Relaxed structures from a DFT study of CHOH adsorbed on Ru(0001)

They can include metastable forms and reference structures, such as a clean host or a free molecule. Learned potentials proposed many of the starting structures, and made any amorphous part.

A slab (CH2ORu64), relaxed in rev-vdW-DF2 with the first 32 atoms held:
68
Lattice="10.8425 0 0 -5.4212 9.3898 0 0 0 22.5" pbc="T T F"
Ru 0 1.565 6
Ru 2.711 1.565 6
Ru 5.421 1.565 6
Ru 8.132 1.565 6
Ru -1.355 3.912 6
Ru 1.355 3.912 6
Ru 4.066 3.912 6
Ru 6.777 3.912 6
Ru -2.711 6.26 6
Ru 0 6.26 6
Ru 2.711 6.26 6
Ru 5.421 6.26 6
Ru -4.066 8.607 6
Ru -1.355 8.607 6
Ru 1.355 8.607 6
Ru 4.066 8.607 6
Ru 1.355 0.783 8.138
Ru 4.066 0.783 8.138
Ru 6.777 0.783 8.138
Ru 9.487 0.783 8.138
Ru 0 3.13 8.138
Ru 2.711 3.13 8.138
Ru 5.421 3.13 8.138
Ru 8.132 3.13 8.138
Ru -1.355 5.477 8.138
Ru 1.355 5.477 8.138
Ru 4.066 5.477 8.138
Ru 6.777 5.477 8.138
Ru -2.711 7.825 8.138
Ru 0 7.825 8.138
Ru 2.711 7.825 8.138
Ru 5.421 7.825 8.138
Ru 0.009 1.563 10.254
Ru 2.711 1.566 10.277
Ru 5.428 1.565 10.261
Ru 8.141 1.559 10.272
Ru -1.345 3.901 10.271
Ru 1.358 3.904 10.274
Ru 4.081 3.913 10.273
Ru 6.774 3.916 10.268
Ru 5.43 6.246 10.267
Ru -2.704 6.254 10.267
Ru 0.005 6.255 10.266
Ru 2.718 6.253 10.264
Ru -4.067 8.607 10.273
Ru -1.351 8.604 10.265
Ru 1.362 8.605 10.272
Ru 4.071 8.607 10.27
Ru 4.059 0.78 12.329
Ru 6.775 0.792 12.349
Ru 5.427 3.119 12.329
Ru 2.748 3.15 12.331
Ru 8.102 3.16 12.328
Ru -1.347 5.464 12.33
Ru 1.353 5.467 12.33
Ru 4.066 5.481 12.328
Ru 6.788 5.483 12.329
Ru -2.716 7.836 12.329
Ru -0.008 7.819 12.327
Ru 2.719 7.812 12.346
Ru 5.432 7.776 12.328
Ru 1.411 0.751 12.402
Ru 9.457 0.76 12.424
Ru 0.004 3.191 12.409
H 8.122 0.003 13.48
C -0.003 1.552 13.636
O -0.001 1.565 14.982
H 0.805 2.017 15.311

A slab (CH2ORu64), relaxed in rev-vdW-DF2 with the first 32 atoms held:
68
Lattice="10.8425 0 0 -5.4212 9.3898 0 0 0 22.5" pbc="T T F"
Ru 0 1.565 6
Ru 2.711 1.565 6
Ru 5.421 1.565 6
Ru 8.132 1.565 6
Ru -1.355 3.912 6
Ru 1.355 3.912 6
Ru 4.066 3.912 6
Ru 6.777 3.912 6
Ru -2.711 6.26 6
Ru 0 6.26 6
Ru 2.711 6.26 6
Ru 5.421 6.26 6
Ru -4.066 8.607 6
Ru -1.355 8.607 6
Ru 1.355 8.607 6
Ru 4.066 8.607 6
Ru 1.355 0.783 8.138
Ru 4.066 0.783 8.138
Ru 6.777 0.783 8.138
Ru 9.487 0.783 8.138
Ru 0 3.13 8.138
Ru 2.711 3.13 8.138
Ru 5.421 3.13 8.138
Ru 8.132 3.13 8.138
Ru -1.355 5.477 8.138
Ru 1.355 5.477 8.138
Ru 4.066 5.477 8.138
Ru 6.777 5.477 8.138
Ru -2.711 7.825 8.138
Ru 0 7.825 8.138
Ru 2.711 7.825 8.138
Ru 5.421 7.825 8.138
Ru 0.01 1.561 10.27
Ru 2.714 1.561 10.276
Ru 5.436 1.568 10.261
Ru 8.132 1.564 10.269
Ru -1.338 3.913 10.272
Ru 1.359 3.909 10.273
Ru 4.077 3.911 10.251
Ru 6.781 3.906 10.267
Ru -2.704 6.259 10.271
Ru 0.007 6.255 10.267
Ru 2.717 6.255 10.273
Ru 5.426 6.253 10.266
Ru -4.06 8.603 10.264
Ru -1.349 8.601 10.275
Ru 1.362 8.607 10.252
Ru 4.069 8.603 10.268
Ru 1.34 0.777 12.328
Ru 4.043 0.766 12.348
Ru 9.487 0.776 12.332
Ru 0.013 3.125 12.333
Ru 2.691 3.14 12.325
Ru 8.171 3.15 12.322
Ru -1.348 5.488 12.331
Ru 1.366 5.484 12.333
Ru 4.082 5.451 12.33
Ru 6.775 5.477 12.333
Ru -2.719 7.811 12.328
Ru 0.001 7.79 12.324
Ru 5.42 7.822 12.331
Ru 2.698 7.851 12.331
Ru 6.818 0.788 12.418
Ru 5.443 3.155 12.418
C 5.87 1.832 13.941
O 4.65 1.161 14.431
H 6.462 2.154 14.815
H 4.908 0.326 14.881

A slab (CH2ORu64), relaxed in rev-vdW-DF2 with the first 32 atoms held:
68
Lattice="10.8425 0 0 -5.4212 9.3898 0 0 0 22.5" pbc="T T F"
Ru 0 1.565 6
Ru 2.711 1.565 6
Ru 5.421 1.565 6
Ru 8.132 1.565 6
Ru -1.355 3.912 6
Ru 1.355 3.912 6
Ru 4.066 3.912 6
Ru 6.777 3.912 6
Ru -2.711 6.26 6
Ru 0 6.26 6
Ru 2.711 6.26 6
Ru 5.421 6.26 6
Ru -4.066 8.607 6
Ru -1.355 8.607 6
Ru 1.355 8.607 6
Ru 4.066 8.607 6
Ru 1.355 0.783 8.138
Ru 4.066 0.783 8.138
Ru 6.777 0.783 8.138
Ru 9.487 0.783 8.138
Ru 0 3.13 8.138
Ru 2.711 3.13 8.138
Ru 5.421 3.13 8.138
Ru 8.132 3.13 8.138
Ru -1.355 5.477 8.138
Ru 1.355 5.477 8.138
Ru 4.066 5.477 8.138
Ru 6.777 5.477 8.138
Ru -2.711 7.825 8.138
Ru 0 7.825 8.138
Ru 2.711 7.825 8.138
Ru 5.421 7.825 8.138
Ru -1.352 3.906 10.249
Ru 1.365 3.907 10.25
Ru 0.006 1.565 10.265
Ru 2.718 1.563 10.26
Ru 5.428 1.557 10.271
Ru 8.138 1.563 10.258
Ru 4.073 3.906 10.278
Ru 6.783 3.906 10.279
Ru 0.007 6.247 10.263
Ru -2.703 6.256 10.275
Ru 2.717 6.255 10.274
Ru 5.428 6.252 10.268
Ru -4.059 8.602 10.274
Ru -1.347 8.602 10.269
Ru 1.36 8.603 10.268
Ru 4.073 8.602 10.274
Ru 1.369 0.752 12.324
Ru 4.064 0.779 12.332
Ru 6.785 0.78 12.333
Ru 9.479 0.75 12.326
Ru 2.722 3.13 12.331
Ru 5.423 3.121 12.332
Ru 8.126 3.13 12.331
Ru -1.36 5.486 12.327
Ru 1.367 5.486 12.328
Ru 4.068 5.473 12.334
Ru 6.781 5.474 12.332
Ru -2.702 7.823 12.332
Ru 0.002 7.817 12.331
Ru 2.708 7.821 12.33
Ru 5.424 7.824 12.337
Ru 0.002 3.112 12.459
C -0.004 3.088 14.406
H -0.005 1.219 14.716
H -0.006 4.013 15.008
O -0.006 2.062 15.244

A slab (CH2ORu64), relaxed in rev-vdW-DF2 with the first 32 atoms held:
68
Lattice="10.8425 0 0 -5.4212 9.3898 0 0 0 22.5" pbc="T T F"
Ru 0 1.565 6
Ru 2.711 1.565 6
Ru 5.421 1.565 6
Ru 8.132 1.565 6
Ru -1.355 3.912 6
Ru 1.355 3.912 6
Ru 4.066 3.912 6
Ru 6.777 3.912 6
Ru -2.711 6.26 6
Ru 0 6.26 6
Ru 2.711 6.26 6
Ru 5.421 6.26 6
Ru -4.066 8.607 6
Ru -1.355 8.607 6
Ru 1.355 8.607 6
Ru 4.066 8.607 6
Ru 1.355 0.783 8.138
Ru 4.066 0.783 8.138
Ru 6.777 0.783 8.138
Ru 9.487 0.783 8.138
Ru 0 3.13 8.138
Ru 2.711 3.13 8.138
Ru 5.421 3.13 8.138
Ru 8.132 3.13 8.138
Ru -1.355 5.477 8.138
Ru 1.355 5.477 8.138
Ru 4.066 5.477 8.138
Ru 6.777 5.477 8.138
Ru -2.711 7.825 8.138
Ru 0 7.825 8.138
Ru 2.711 7.825 8.138
Ru 5.421 7.825 8.138
Ru 1.369 3.911 10.237
Ru 6.773 3.908 10.236
Ru 0.015 1.568 10.261
Ru 2.712 1.564 10.272
Ru 5.433 1.564 10.273
Ru 8.127 1.568 10.263
Ru -1.348 3.901 10.277
Ru 4.075 3.905 10.274
Ru 0.011 6.249 10.264
Ru -2.708 6.25 10.264
Ru 2.716 6.259 10.273
Ru 5.429 6.26 10.275
Ru -4.061 8.601 10.269
Ru -1.349 8.598 10.265
Ru 1.363 8.602 10.267
Ru 4.072 8.593 10.28
Ru 1.397 0.767 12.332
Ru 4.066 0.776 12.327
Ru 6.742 0.763 12.334
Ru 2.708 3.121 12.328
Ru 5.426 3.122 12.331
Ru -1.35 5.502 12.329
Ru 1.348 5.466 12.328
Ru 4.068 5.476 12.332
Ru 6.788 5.467 12.328
Ru -2.709 7.816 12.331
Ru 0 7.818 12.329
Ru 2.701 7.802 12.332
Ru 5.435 7.8 12.332
Ru 9.488 0.772 12.366
Ru -0.022 3.112 12.414
Ru 8.161 3.118 12.408
C -1.351 2.396 13.866
H 9.488 1.194 14.115
H -1.347 3.81 15.146
O -1.353 2.83 15.163
